Relaxed structures from a DFT study of one Au atom on free-standing graphene with a single C vacancy

They can include metastable forms and reference structures, such as a clean host or a free molecule. Learned potentials proposed many of the starting structures, and made any amorphous part.

A slab (AuC71, net moment 1 μB), relaxed in r2SCAN+rVV10:
72
Lattice="14.7285 0 0 -7.3642 12.7552 0 0 0 14" pbc="T T F"
C 2.455 5.677 6.012
C 4.91 5.668 6.023
C -1.232 6.384 6.043
C 1.224 6.383 6.004
C 3.682 6.377 5.999
C -1.234 7.8 6.027
C 1.221 7.798 5.986
C 3.674 7.79 6.011
C -0.007 8.507 6.006
C 2.448 8.503 6.003
C -0.008 9.923 6.027
C 1.219 10.629 6.043
C 7.361 0.001 6.076
C 7.367 1.417 6.083
C 6.14 2.127 6.09
C 8.597 2.124 6.1
C 6.141 3.543 6.066
C 8.595 3.54 6.087
C 3.688 3.551 6.111
C 7.368 4.249 6.061
C 9.823 4.247 6.1
C -2.457 4.257 6.144
C 2.464 4.268 6.089
C 4.913 4.253 6.054
C -2.457 5.673 6.075
C -0.003 5.678 6.052
C 7.366 5.665 6.065
C 9.82 5.665 6.082
C 6.138 6.373 6.052
C 8.592 6.373 6.088
C 11.044 6.379 6.074
C -3.686 7.796 6.093
C 6.132 7.785 6.109
C 8.59 7.788 6.148
C -2.462 8.508 6.073
C 4.899 8.487 6.087
C -2.462 9.924 6.111
C 2.445 9.918 6.052
C -1.235 10.632 6.074
C -1.231 12.049 6.095
C 1.222 12.046 6.075
C 2.448 12.753 6.144
C 4.91 0.006 6.163
C 4.914 1.422 6.151
C 9.823 1.414 6.161
C 3.687 2.134 6.204
C 11.057 2.119 6.236
C 11.051 3.54 6.161
C -1.228 3.561 6.235
C 1.24 3.578 6.2
C 0.001 4.268 6.163
C 7.359 8.494 6.201
C 9.814 8.499 6.161
C 4.885 9.892 6.198
C -3.688 10.632 6.217
C 3.668 10.62 6.162
C 3.666 12.037 6.234
C -4.911 9.914 6.258
C -3.677 12.051 6.26
C 2.468 0.016 6.426
C 2.472 1.441 6.367
C 12.276 1.415 6.405
C 1.252 2.181 6.422
C 7.352 9.894 6.365
C 6.101 10.58 6.42
C 8.583 10.609 6.424
C 4.887 12.739 6.449
C -1.225 2.153 6.45
C -6.051 11.997 6.615
C 0.033 1.581 6.683
C 6.011 11.935 6.682
Au -7.322 12.73 8.014

A slab (AuC71, net moment 1 μB), relaxed in r2SCAN+rVV10:
72
Lattice="14.7285 0 0 -7.3642 12.7552 0 0 0 14" pbc="T T F"
C 9.816 4.251 6.04
C -2.454 5.676 6.008
C 9.819 5.667 6.01
C -3.681 6.376 5.991
C -1.224 6.382 6.004
C 1.232 6.382 6.046
C 8.591 6.372 6.038
C -3.674 7.788 6.006
C -1.22 7.797 5.984
C 1.235 7.798 6.019
C -2.448 8.502 6.002
C 0.007 8.506 5.999
C 0.008 9.922 6.019
C -1.219 10.628 6.045
C 7.367 0 6.073
C 9.819 0.004 6.141
C 7.361 1.416 6.083
C 9.815 1.42 6.132
C 6.131 2.122 6.113
C 8.588 2.126 6.079
C 6.133 3.539 6.095
C 8.588 3.542 6.055
C 11.042 3.55 6.099
C 4.905 4.245 6.113
C 7.36 4.247 6.056
C -2.463 4.267 6.085
C 0.004 5.677 6.06
C 2.457 5.671 6.083
C 4.908 5.664 6.081
C 7.363 5.663 6.054
C 3.685 6.377 6.072
C 6.137 6.372 6.077
C 3.687 7.795 6.077
C 6.139 7.786 6.129
C 8.597 7.784 6.095
C -4.899 8.485 6.081
C 2.462 8.506 6.055
C 4.915 8.498 6.138
C -2.444 9.917 6.057
C 2.463 9.923 6.087
C 1.235 10.631 6.056
C -1.222 12.044 6.083
C 1.231 12.047 6.079
C 4.906 1.413 6.185
C 11.042 2.132 6.187
C 3.678 3.539 6.186
C -1.239 3.577 6.206
C -0.001 4.267 6.177
C 2.457 4.257 6.167
C 7.369 8.493 6.183
C -4.885 9.89 6.201
C 4.912 9.912 6.232
C -3.668 10.618 6.172
C 3.688 10.631 6.189
C 3.679 12.05 6.233
C -2.448 12.752 6.165
C 3.671 2.118 6.268
C 1.228 3.561 6.259
C -3.666 12.036 6.255
C 12.262 0.014 6.405
C 2.453 1.414 6.439
C 12.258 1.439 6.354
C -1.253 2.18 6.425
C 7.377 9.892 6.351
C -6.102 10.577 6.42
C 6.145 10.608 6.404
C 1.225 2.152 6.479
C -4.887 12.737 6.475
C 6.052 11.995 6.597
C -0.035 1.581 6.699
C -6.013 11.931 6.693
Au 7.307 12.719 8.016

A slab (AuC71, net moment 1 μB), relaxed in r2SCAN+rVV10:
72
Lattice="14.7285 0 0 -7.3642 12.7552 0 0 0 14" pbc="T T F"
C 7.361 0 6
C 7.361 1.418 6.017
C 6.136 2.129 6.044
C 8.585 2.129 6.043
C -1.229 7.787 6.023
C 1.222 7.787 6.023
C -2.455 8.497 6.046
C -0.004 8.496 6.006
C 2.447 8.497 6.046
C -0.004 9.913 5.992
C -1.227 10.624 6.01
C 1.22 10.624 6.01
C -1.223 12.042 6.015
C 1.216 12.042 6.014
C 4.925 0 6.088
C 9.796 0 6.086
C 4.916 1.418 6.101
C 9.805 1.418 6.1
C 3.686 3.545 6.131
C 6.136 3.547 6.055
C 8.586 3.547 6.055
C 11.036 3.545 6.129
C 2.457 4.249 6.139
C 12.265 4.249 6.139
C 4.909 4.254 6.077
C 7.361 4.257 6.054
C 9.812 4.254 6.076
C -2.459 5.665 6.078
C -0.004 5.66 6.09
C 2.452 5.665 6.078
C 4.908 5.672 6.076
C 7.361 5.674 6.086
C 9.813 5.672 6.076
C -1.23 6.37 6.059
C 1.223 6.37 6.059
C 3.679 6.375 6.069
C 6.135 6.384 6.102
C 8.586 6.384 6.102
C 11.043 6.375 6.069
C -3.683 7.791 6.078
C 3.676 7.791 6.078
C -2.451 9.913 6.06
C 2.444 9.913 6.059
C 3.688 2.127 6.187
C 11.033 2.126 6.184
C -1.237 3.544 6.231
C 1.231 3.544 6.233
C -0.004 4.245 6.19
C 6.133 7.8 6.171
C 8.588 7.8 6.171
C -4.909 8.5 6.155
C 4.901 8.499 6.154
C -4.897 9.912 6.246
C 4.89 9.911 6.246
C -3.671 10.623 6.171
C 3.663 10.622 6.17
C -3.648 12.04 6.202
C 3.641 12.04 6.2
C 12.241 1.42 6.347
C 7.361 8.517 6.251
C 2.48 1.42 6.351
C 1.244 2.129 6.402
C 13.477 2.128 6.399
C 7.361 9.924 6.422
C -4.852 12.75 6.417
C 4.845 12.75 6.415
C -6.115 10.619 6.462
C 6.107 10.619 6.462
C -0.003 1.516 6.592
C -5.981 11.996 6.685
C 5.974 11.995 6.684
Au -0.005 0.065 8.008

A slab (AuC71, net moment 1 μB), relaxed in r2SCAN+rVV10:
72
Lattice="14.7285 0 0 -7.3642 12.7552 0 0 0 14" pbc="T T F"
Au -7.313 12.722 5.998
C 0.032 1.578 7.321
C 6.01 11.933 7.325
C -6.057 11.996 7.421
C -1.228 2.151 7.546
C 4.885 12.737 7.548
C 2.463 0.014 7.605
C 12.274 1.413 7.588
C 1.25 2.179 7.586
C 6.099 10.578 7.592
C 8.58 10.609 7.609
C 2.468 1.439 7.652
C 7.349 9.893 7.658
C 9.82 1.412 7.832
C 3.684 2.132 7.811
C 11.055 2.117 7.755
C 11.048 3.538 7.832
C -1.231 3.559 7.757
C 1.237 3.577 7.797
C -0.002 4.266 7.828
C 12.269 4.256 7.848
C 7.356 8.493 7.817
C -4.915 9.913 7.774
C 4.882 9.89 7.803
C -3.692 10.631 7.813
C 3.665 10.618 7.832
C -3.681 12.05 7.771
C 3.663 12.035 7.76
C 2.445 12.751 7.848
C 4.907 0.004 7.858
C 7.358 -0.001 7.927
C 4.911 1.42 7.865
C 7.365 1.415 7.919
C 6.137 2.126 7.917
C 8.594 2.122 7.896
C 6.138 3.542 7.938
C 8.592 3.539 7.911
C 3.684 3.55 7.893
C 7.365 4.247 7.94
C 9.82 4.245 7.897
C 2.461 4.267 7.907
C 4.91 4.251 7.948
C -2.46 5.671 7.921
C -0.006 5.677 7.936
C 7.363 5.663 7.94
C 9.817 5.664 7.922
C 8.588 6.371 7.922
C 11.04 6.377 7.93
C -3.689 7.794 7.921
C 6.129 7.784 7.898
C 8.586 7.786 7.871
C -2.465 8.506 7.939
C 4.896 8.485 7.912
C 9.81 8.498 7.863
C -2.466 9.923 7.908
C 2.441 9.916 7.938
C -1.238 10.631 7.938
C -1.234 12.047 7.918
C 1.219 12.044 7.92
C 2.452 5.676 7.978
C 4.906 5.667 7.975
C -1.235 6.382 7.951
C 1.221 6.382 7.983
C 3.678 6.376 7.993
C 6.134 6.372 7.951
C -1.237 7.798 7.973
C 1.217 7.797 8.002
C 3.671 7.788 7.981
C -0.01 8.505 7.989
C 2.444 8.501 7.985
C -0.011 9.922 7.972
C 1.216 10.628 7.951

A slab (C71), relaxed in r2SCAN+rVV10:
71
Lattice="14.7285 0 0 -7.3642 12.7552 0 0 0 14" pbc="T T F"
C 2.395 0.023 6.996
C 4.888 0.006 6.999
C 7.359 -0.001 6.997
C 2.47 1.442 6.999
C 4.914 1.42 7.005
C 7.371 1.414 7.001
C 9.834 1.407 6.993
C 12.3 1.401 6.987
C 0.061 1.485 6.988
C -1.189 2.103 6.989
C 3.687 2.133 7.005
C 6.142 2.123 7.006
C 8.605 2.118 6.999
C 11.074 2.11 6.991
C 1.25 2.159 6.995
C -1.209 3.54 6.992
C 6.144 3.541 7.01
C 8.603 3.536 7.001
C 11.062 3.534 6.993
C 1.239 3.574 7
C 3.688 3.554 7.009
C -2.443 4.247 6.992
C 7.372 4.246 7.007
C 9.832 4.243 6.998
C 0.006 4.263 6.996
C 2.465 4.269 7.007
C 4.915 4.253 7.012
C -2.453 5.67 6.993
C -0.003 5.681 6.997
C 2.455 5.679 7.008
C 4.91 5.668 7.013
C 7.369 5.663 7.008
C 9.825 5.664 6.999
C -3.684 6.382 6.995
C -1.231 6.386 6.994
C 1.223 6.385 7.002
C 3.681 6.378 7.011
C 6.138 6.372 7.011
C 8.596 6.373 7.004
C -3.694 7.805 6.995
C -1.238 7.803 6.993
C 1.218 7.8 6.999
C 3.673 7.789 7.007
C 6.13 7.783 7.007
C 8.591 7.789 7.002
C -2.468 8.515 6.993
C -0.012 8.51 6.995
C 2.445 8.502 7.001
C 4.899 8.486 7.005
C 7.36 8.495 7.003
C 9.803 8.519 6.997
C -4.938 9.946 6.995
C -2.473 9.931 6.994
C -0.013 9.925 6.994
C 2.443 9.917 6.997
C 4.888 9.894 6.998
C 7.349 9.895 6.996
C -3.71 10.645 6.995
C -1.244 10.635 6.994
C 1.218 10.628 6.994
C 3.675 10.618 6.995
C 6.119 10.593 6.993
C 8.541 10.669 6.994
C 1.227 12.044 6.994
C 3.693 12.032 6.991
C 6.108 11.959 6.987
C -6.182 12.072 6.994
C -3.719 12.058 6.997
C -1.243 12.051 6.997
C 2.464 12.746 6.992
C 4.948 12.732 6.988
